Relaxed structures from a DFT study of an ordered alloy with Sb on 1 of 16 Si sites in Si (Fd-3m); neutral Si15Sb cell of symmetry F-43m, in tension along [111]

They can include metastable forms, forms that only their symmetry keeps from distorting, and reference structures, such as a clean host or a free molecule. Many lattices were held, and may come from another functional.

The crystal with its guest (Si15Sb), relaxed in r2SCAN with its tensile strain held at 1% and its other strains free:
{"group": "R3m", "cell": {"a": 7.753, "c": 19.228}, "sites": [["Sb", "3a", 0, 0, 0.0008], ["Si", "3a", 0, 0, 0.1345], ["Si", "3a", 0, 0, 0.5002], ["Si", "3a", 0, 0, 0.624], ["Si", "9b", 0.0016, 0.5008, 0.1248], ["Si", "9b", 0.0034, 0.5017, 0.4996], ["Si", "9b", 0.1681, 0.3362, 0.3342], ["Si", "9b", 0.179, 0.3579, 0.9549]]}

The crystal with its guest (Si15Sb), relaxed in r2SCAN with its tensile strain held at 2.5% and its other strains free:
{"group": "R3m", "cell": {"a": 7.727, "c": 19.514}, "sites": [["Sb", "3a", 0, 0, 0.9979], ["Si", "3a", 0, 0, 0.3765], ["Si", "3a", 0, 0, 0.4996], ["Si", "3a", 0, 0, 0.8653], ["Si", "9b", 0.0027, 0.5013, 0.999], ["Si", "9b", 0.0237, 0.5118, 0.3789], ["Si", "9b", 0.1675, 0.3349, 0.2092], ["Si", "9b", 0.1687, 0.3373, 0.8332]]}

The crystal with its guest (Si15Sb), relaxed in r2SCAN with its tensile strain held at 5% and its other strains free:
{"group": "R3m", "cell": {"a": 7.689, "c": 19.99}, "sites": [["Sb", "3a", 0, 0, 0.9963], ["Si", "3a", 0, 0, 0.3772], ["Si", "3a", 0, 0, 0.4993], ["Si", "3a", 0, 0, 0.8651], ["Si", "9b", 0.0024, 0.5012, 0.9989], ["Si", "9b", 0.0224, 0.5112, 0.3795], ["Si", "9b", 0.1675, 0.3349, 0.2098], ["Si", "9b", 0.169, 0.338, 0.8324]]}

The crystal with its guest (Si15Sb), relaxed in r2SCAN with its tensile strain held at 7.5% and its other strains free:
{"group": "R3m", "cell": {"a": 7.662, "c": 20.465}, "sites": [["Sb", "3a", 0, 0, 0.0048], ["Si", "3a", 0, 0, 0.1352], ["Si", "3a", 0, 0, 0.5009], ["Si", "3a", 0, 0, 0.6223], ["Si", "9b", 0.0017, 0.5008, 0.1232], ["Si", "9b", 0.0054, 0.5027, 0.5014], ["Si", "9b", 0.1677, 0.3354, 0.3344], ["Si", "9b", 0.1773, 0.3547, 0.9533]]}

The crystal with its guest (Si15Sb), relaxed in r2SCAN with its tensile strain held at 10% and its other strains free:
{"group": "R3m", "cell": {"a": 7.646, "c": 20.941}, "sites": [["Sb", "3a", 0, 0, 0.0053], ["Si", "3a", 0, 0, 0.1355], ["Si", "3a", 0, 0, 0.501], ["Si", "3a", 0, 0, 0.6221], ["Si", "9b", 0.0016, 0.5008, 0.1231], ["Si", "9b", 0.006, 0.503, 0.5019], ["Si", "9b", 0.1675, 0.3351, 0.334], ["Si", "9b", 0.1768, 0.3537, 0.9531]]}

The crystal with its guest (Si15Sb), relaxed in r2SCAN with its tensile strain held at 12.5% and its other strains free:
{"group": "R3m", "cell": {"a": 7.63, "c": 21.417}, "sites": [["Sb", "3a", 0, 0, 0.0054], ["Si", "3a", 0, 0, 0.136], ["Si", "3a", 0, 0, 0.501], ["Si", "3a", 0, 0, 0.6222], ["Si", "9b", 0.0015, 0.5007, 0.1234], ["Si", "9b", 0.0064, 0.5032, 0.5021], ["Si", "9b", 0.1673, 0.3346, 0.3334], ["Si", "9b", 0.1764, 0.3529, 0.9529]]}

The crystal with its guest (Si15Sb), relaxed in r2SCAN with its tensile strain held at 20% and its other strains free:
{"group": "R3m", "cell": {"a": 7.618, "c": 22.845}, "sites": [["Sb", "3a", 0, 0, 0.0038], ["Si", "3a", 0, 0, 0.1389], ["Si", "3a", 0, 0, 0.5022], ["Si", "3a", 0, 0, 0.6211], ["Si", "9b", 0.0017, 0.5008, 0.1282], ["Si", "9b", 0.0062, 0.5031, 0.5032], ["Si", "9b", 0.1669, 0.3339, 0.3282], ["Si", "9b", 0.1746, 0.3492, 0.9517]]}

The crystal with its guest (Si15Sb), relaxed in r2SCAN with its tensile strain held at 17.5% and its other strains free:
{"group": "R3m", "cell": {"a": 7.617, "c": 22.369}, "sites": [["Sb", "3a", 0, 0, 0.0047], ["Si", "3a", 0, 0, 0.1376], ["Si", "3a", 0, 0, 0.5016], ["Si", "3a", 0, 0, 0.6216], ["Si", "9b", 0.0016, 0.5008, 0.1262], ["Si", "9b", 0.0062, 0.5031, 0.5027], ["Si", "9b", 0.167, 0.334, 0.3305], ["Si", "9b", 0.1751, 0.3502, 0.9522]]}

The crystal with its guest (Si15Sb), relaxed in r2SCAN with its tensile strain held at 16.2% and its other strains free:
{"group": "R3m", "cell": {"a": 7.617, "c": 22.122}, "sites": [["Sb", "3a", 0, 0, 0.0051], ["Si", "3a", 0, 0, 0.1371], ["Si", "3a", 0, 0, 0.5012], ["Si", "3a", 0, 0, 0.6219], ["Si", "9b", 0.0015, 0.5008, 0.1251], ["Si", "9b", 0.0064, 0.5032, 0.5025], ["Si", "9b", 0.1671, 0.3341, 0.3315], ["Si", "9b", 0.1755, 0.3509, 0.9525]]}

The crystal with its guest (Si15Sb), relaxed in r2SCAN with its tensile strain held at 15% and its other strains free:
{"group": "R3m", "cell": {"a": 7.62, "c": 21.893}, "sites": [["Sb", "3a", 0, 0, 0.9947], ["Si", "3a", 0, 0, 0.3779], ["Si", "3a", 0, 0, 0.499], ["Si", "3a", 0, 0, 0.8632], ["Si", "9b", 0.0009, 0.5004, 0.001], ["Si", "9b", 0.0182, 0.5091, 0.3807], ["Si", "9b", 0.1674, 0.3348, 0.209], ["Si", "9b", 0.1699, 0.3398, 0.8311]]}

The crystal with its guest (Si15Sb), relaxed in PBEsol with its tensile strain held at 1% and its other strains free:
{"group": "R3m", "cell": {"a": 7.742, "c": 19.202}, "sites": [["Sb", "3a", 0, 0, 0.0008], ["Si", "3a", 0, 0, 0.1347], ["Si", "3a", 0, 0, 0.5002], ["Si", "3a", 0, 0, 0.6239], ["Si", "9b", 0.0018, 0.5009, 0.1248], ["Si", "9b", 0.004, 0.502, 0.4995], ["Si", "9b", 0.1684, 0.3368, 0.3344], ["Si", "9b", 0.1793, 0.3586, 0.9548]]}

The crystal with its guest (Si15Sb), relaxed in PBEsol with its tensile strain held at 2.5% and its other strains free:
{"group": "R3m", "cell": {"a": 7.713, "c": 19.488}, "sites": [["Sb", "3a", 0, 0, 0.0022], ["Si", "3a", 0, 0, 0.135], ["Si", "3a", 0, 0, 0.5005], ["Si", "3a", 0, 0, 0.6234], ["Si", "9b", 0.0018, 0.5009, 0.1241], ["Si", "9b", 0.0047, 0.5024, 0.5001], ["Si", "9b", 0.1683, 0.3365, 0.3345], ["Si", "9b", 0.1788, 0.3576, 0.9543]]}

The crystal with its guest (Si15Sb), relaxed in PBEsol with its tensile strain held at 5% and its other strains free:
{"group": "R3m", "cell": {"a": 7.67, "c": 19.963}, "sites": [["Sb", "3a", 0, 0, 0.996], ["Si", "3a", 0, 0, 0.3774], ["Si", "3a", 0, 0, 0.4991], ["Si", "3a", 0, 0, 0.8648], ["Si", "9b", 0.0028, 0.5014, 0.9987], ["Si", "9b", 0.0229, 0.5114, 0.3797], ["Si", "9b", 0.1677, 0.3353, 0.2101], ["Si", "9b", 0.1695, 0.339, 0.8325]]}

The crystal with its guest (Si15Sb), relaxed in PBEsol with its tensile strain held at 7.5% and its other strains free:
{"group": "R3m", "cell": {"a": 7.64, "c": 20.438}, "sites": [["Sb", "3a", 0, 0, 0.0052], ["Si", "3a", 0, 0, 0.1354], ["Si", "3a", 0, 0, 0.5012], ["Si", "3a", 0, 0, 0.6221], ["Si", "9b", 0.0021, 0.501, 0.1228], ["Si", "9b", 0.0065, 0.5032, 0.5014], ["Si", "9b", 0.1679, 0.3359, 0.3347], ["Si", "9b", 0.1776, 0.3552, 0.9532]]}

The crystal with its guest (Si15Sb), relaxed in PBEsol with its tensile strain held at 10% and its other strains free:
{"group": "R3m", "cell": {"a": 7.62, "c": 20.914}, "sites": [["Sb", "3a", 0, 0, 0.0057], ["Si", "3a", 0, 0, 0.1354], ["Si", "3a", 0, 0, 0.5013], ["Si", "3a", 0, 0, 0.6218], ["Si", "9b", 0.0021, 0.501, 0.1226], ["Si", "9b", 0.007, 0.5035, 0.5019], ["Si", "9b", 0.1678, 0.3356, 0.3345], ["Si", "9b", 0.1771, 0.3542, 0.9529]]}

The crystal with its guest (Si15Sb), relaxed in PBEsol with its tensile strain held at 12.5% and its other strains free:
{"group": "R3m", "cell": {"a": 7.599, "c": 21.389}, "sites": [["Sb", "3a", 0, 0, 0.9936], ["Si", "3a", 0, 0, 0.3782], ["Si", "3a", 0, 0, 0.4987], ["Si", "3a", 0, 0, 0.864], ["Si", "9b", 0.0017, 0.5008, 0.9993], ["Si", "9b", 0.0199, 0.5099, 0.3807], ["Si", "9b", 0.1676, 0.3353, 0.2107], ["Si", "9b", 0.1705, 0.3411, 0.8312]]}

The crystal with its guest (Si15Sb), relaxed in PBEsol with its tensile strain held at 15% and its other strains free:
{"group": "R3m", "cell": {"a": 7.584, "c": 21.864}, "sites": [["Sb", "3a", 0, 0, 0.9934], ["Si", "3a", 0, 0, 0.378], ["Si", "3a", 0, 0, 0.4988], ["Si", "3a", 0, 0, 0.8633], ["Si", "9b", 0.0012, 0.5006, 0], ["Si", "9b", 0.0189, 0.5094, 0.3809], ["Si", "9b", 0.1676, 0.3352, 0.2102], ["Si", "9b", 0.1708, 0.3416, 0.8311]]}

The crystal with its guest (Si15Sb), relaxed in PBEsol with its tensile strain held at 20% and its other strains free:
{"group": "R3m", "cell": {"a": 7.579, "c": 22.815}, "sites": [["Sb", "3a", 0, 0, 0.9944], ["Si", "3a", 0, 0, 0.379], ["Si", "3a", 0, 0, 0.4976], ["Si", "3a", 0, 0, 0.8613], ["Si", "9b", 0.0006, 0.5003, 0.0038], ["Si", "9b", 0.0158, 0.5079, 0.3818], ["Si", "9b", 0.1678, 0.3356, 0.2068], ["Si", "9b", 0.1706, 0.3412, 0.8302]]}

The crystal with its guest (Si15Sb), relaxed in PBEsol with its tensile strain held at 22.5% and its other strains free:
{"group": "R3m", "cell": {"a": 7.584, "c": 23.29}, "sites": [["Sb", "3a", 0, 0, 0.9964], ["Si", "3a", 0, 0, 0.3806], ["Si", "3a", 0, 0, 0.4961], ["Si", "3a", 0, 0, 0.8591], ["Si", "9b", 0.0005, 0.5003, 0.0074], ["Si", "9b", 0.0145, 0.5072, 0.3832], ["Si", "9b", 0.1677, 0.3354, 0.2032], ["Si", "9b", 0.1704, 0.3408, 0.8288]]}

The crystal with its guest (Si15Sb), relaxed in PBEsol with its tensile strain held at 17.5% and its other strains free:
{"group": "R3m", "cell": {"a": 7.577, "c": 22.339}, "sites": [["Sb", "3a", 0, 0, 0.0062], ["Si", "3a", 0, 0, 0.1375], ["Si", "3a", 0, 0, 0.5015], ["Si", "3a", 0, 0, 0.6218], ["Si", "9b", 0.002, 0.501, 0.1244], ["Si", "9b", 0.0081, 0.5041, 0.5025], ["Si", "9b", 0.1671, 0.3342, 0.3319], ["Si", "9b", 0.1754, 0.3508, 0.9522]]}

The crystal with its guest (Si15Sb), relaxed in RPBE with its tensile strain held at 1% and its other strains free:
{"group": "R3m", "cell": {"a": 7.839, "c": 19.438}, "sites": [["Sb", "3a", 0, 0, 0.0008], ["Si", "3a", 0, 0, 0.1349], ["Si", "3a", 0, 0, 0.5002], ["Si", "3a", 0, 0, 0.624], ["Si", "9b", 0.0015, 0.5008, 0.1248], ["Si", "9b", 0.0033, 0.5016, 0.4996], ["Si", "9b", 0.1681, 0.3362, 0.3342], ["Si", "9b", 0.1795, 0.359, 0.9548]]}

The crystal with its guest (Si15Sb), relaxed in RPBE with its tensile strain held at 2.5% and its other strains free:
{"group": "R3m", "cell": {"a": 7.814, "c": 19.727}, "sites": [["Sb", "3a", 0, 0, 0.998], ["Si", "3a", 0, 0, 0.3764], ["Si", "3a", 0, 0, 0.4996], ["Si", "3a", 0, 0, 0.8649], ["Si", "9b", 0.0026, 0.5013, 0.999], ["Si", "9b", 0.0248, 0.5124, 0.379], ["Si", "9b", 0.1674, 0.3349, 0.2091], ["Si", "9b", 0.1686, 0.3372, 0.8332]]}

The crystal with its guest (Si15Sb), relaxed in RPBE with its tensile strain held at 5% and its other strains free:
{"group": "R3m", "cell": {"a": 7.78, "c": 20.208}, "sites": [["Sb", "3a", 0, 0, 0.9966], ["Si", "3a", 0, 0, 0.3772], ["Si", "3a", 0, 0, 0.4993], ["Si", "3a", 0, 0, 0.8647], ["Si", "9b", 0.0023, 0.5012, 0.999], ["Si", "9b", 0.0236, 0.5118, 0.3796], ["Si", "9b", 0.1675, 0.3349, 0.2097], ["Si", "9b", 0.169, 0.3379, 0.8325]]}

The crystal with its guest (Si15Sb), relaxed in RPBE with its tensile strain held at 7.5% and its other strains free:
{"group": "R3m", "cell": {"a": 7.755, "c": 20.689}, "sites": [["Sb", "3a", 0, 0, 0.9955], ["Si", "3a", 0, 0, 0.3776], ["Si", "3a", 0, 0, 0.4991], ["Si", "3a", 0, 0, 0.8644], ["Si", "9b", 0.0021, 0.501, 0.9991], ["Si", "9b", 0.0225, 0.5112, 0.3801], ["Si", "9b", 0.1675, 0.3349, 0.21], ["Si", "9b", 0.1693, 0.3386, 0.8319]]}

The crystal with its guest (Si15Sb), relaxed in RPBE with its tensile strain held at 10% and its other strains free:
{"group": "R3m", "cell": {"a": 7.739, "c": 21.17}, "sites": [["Sb", "3a", 0, 0, 0.0049], ["Si", "3a", 0, 0, 0.1358], ["Si", "3a", 0, 0, 0.501], ["Si", "3a", 0, 0, 0.6223], ["Si", "9b", 0.0015, 0.5007, 0.1233], ["Si", "9b", 0.0058, 0.5029, 0.5018], ["Si", "9b", 0.1675, 0.335, 0.3339], ["Si", "9b", 0.1775, 0.3549, 0.953]]}

The crystal with its guest (Si15Sb), relaxed in RPBE with its tensile strain held at 12.5% and its other strains free:
{"group": "R3m", "cell": {"a": 7.726, "c": 21.651}, "sites": [["Sb", "3a", 0, 0, 0.005], ["Si", "3a", 0, 0, 0.1362], ["Si", "3a", 0, 0, 0.5009], ["Si", "3a", 0, 0, 0.6223], ["Si", "9b", 0.0014, 0.5007, 0.1238], ["Si", "9b", 0.006, 0.503, 0.502], ["Si", "9b", 0.1673, 0.3345, 0.3333], ["Si", "9b", 0.177, 0.3539, 0.9528]]}

The crystal with its guest (Si15Sb), relaxed in RPBE with its tensile strain held at 15% and its other strains free:
{"group": "R3m", "cell": {"a": 7.718, "c": 22.133}, "sites": [["Sb", "3a", 0, 0, 0.0046], ["Si", "3a", 0, 0, 0.1365], ["Si", "3a", 0, 0, 0.501], ["Si", "3a", 0, 0, 0.6223], ["Si", "9b", 0.0016, 0.5008, 0.1248], ["Si", "9b", 0.006, 0.503, 0.5021], ["Si", "9b", 0.1671, 0.3343, 0.3323], ["Si", "9b", 0.1764, 0.3528, 0.9526]]}

The crystal with its guest (Si15Sb), relaxed in RPBE with its tensile strain held at 20% and its other strains free:
{"group": "R3m", "cell": {"a": 7.717, "c": 23.095}, "sites": [["Sb", "3a", 0, 0, 0.9972], ["Si", "3a", 0, 0, 0.3794], ["Si", "3a", 0, 0, 0.4974], ["Si", "3a", 0, 0, 0.8605], ["Si", "9b", 0.0006, 0.5003, 0.0059], ["Si", "9b", 0.0167, 0.5084, 0.3821], ["Si", "9b", 0.1675, 0.335, 0.204], ["Si", "9b", 0.1696, 0.3392, 0.8297]]}

The crystal with its guest (Si15Sb), relaxed in RPBE with its tensile strain held at 17.5% and its other strains free:
{"group": "R3m", "cell": {"a": 7.717, "c": 22.614}, "sites": [["Sb", "3a", 0, 0, 0.996], ["Si", "3a", 0, 0, 0.3784], ["Si", "3a", 0, 0, 0.4982], ["Si", "3a", 0, 0, 0.8627], ["Si", "9b", 0.0008, 0.5004, 0.0031], ["Si", "9b", 0.018, 0.509, 0.3812], ["Si", "9b", 0.1676, 0.3351, 0.2066], ["Si", "9b", 0.1695, 0.339, 0.8307]]}

The crystal with its guest (Si15Sb), relaxed in RPBE with its tensile strain held at 18.75% and its other strains free:
{"group": "R3m", "cell": {"a": 7.718, "c": 22.854}, "sites": [["Sb", "3a", 0, 0, 0.0036], ["Si", "3a", 0, 0, 0.138], ["Si", "3a", 0, 0, 0.5022], ["Si", "3a", 0, 0, 0.6212], ["Si", "9b", 0.0018, 0.5009, 0.1279], ["Si", "9b", 0.0056, 0.5028, 0.503], ["Si", "9b", 0.167, 0.3341, 0.329], ["Si", "9b", 0.1753, 0.3507, 0.9517]]}

The crystal with its guest (Si15Sb), relaxed in RPBE with its tensile strain held at 19.69% and its other strains free:
{"group": "R3m", "cell": {"a": 7.719, "c": 23.035}, "sites": [["Sb", "3a", 0, 0, 0.003], ["Si", "3a", 0, 0, 0.1392], ["Si", "3a", 0, 0, 0.5029], ["Si", "3a", 0, 0, 0.6205], ["Si", "9b", 0.0018, 0.5009, 0.1292], ["Si", "9b", 0.0057, 0.5028, 0.5036], ["Si", "9b", 0.167, 0.334, 0.3276], ["Si", "9b", 0.175, 0.3501, 0.9511]]}

The crystal with its guest (Si15Sb), relaxed in RPBE with its tensile strain held at 19.38% and its other strains free:
{"group": "R3m", "cell": {"a": 7.718, "c": 22.976}, "sites": [["Sb", "3a", 0, 0, 0.0033], ["Si", "3a", 0, 0, 0.1386], ["Si", "3a", 0, 0, 0.5025], ["Si", "3a", 0, 0, 0.6209], ["Si", "9b", 0.0019, 0.5009, 0.1285], ["Si", "9b", 0.0057, 0.5029, 0.5032], ["Si", "9b", 0.167, 0.3341, 0.3284], ["Si", "9b", 0.1752, 0.3504, 0.9516]]}
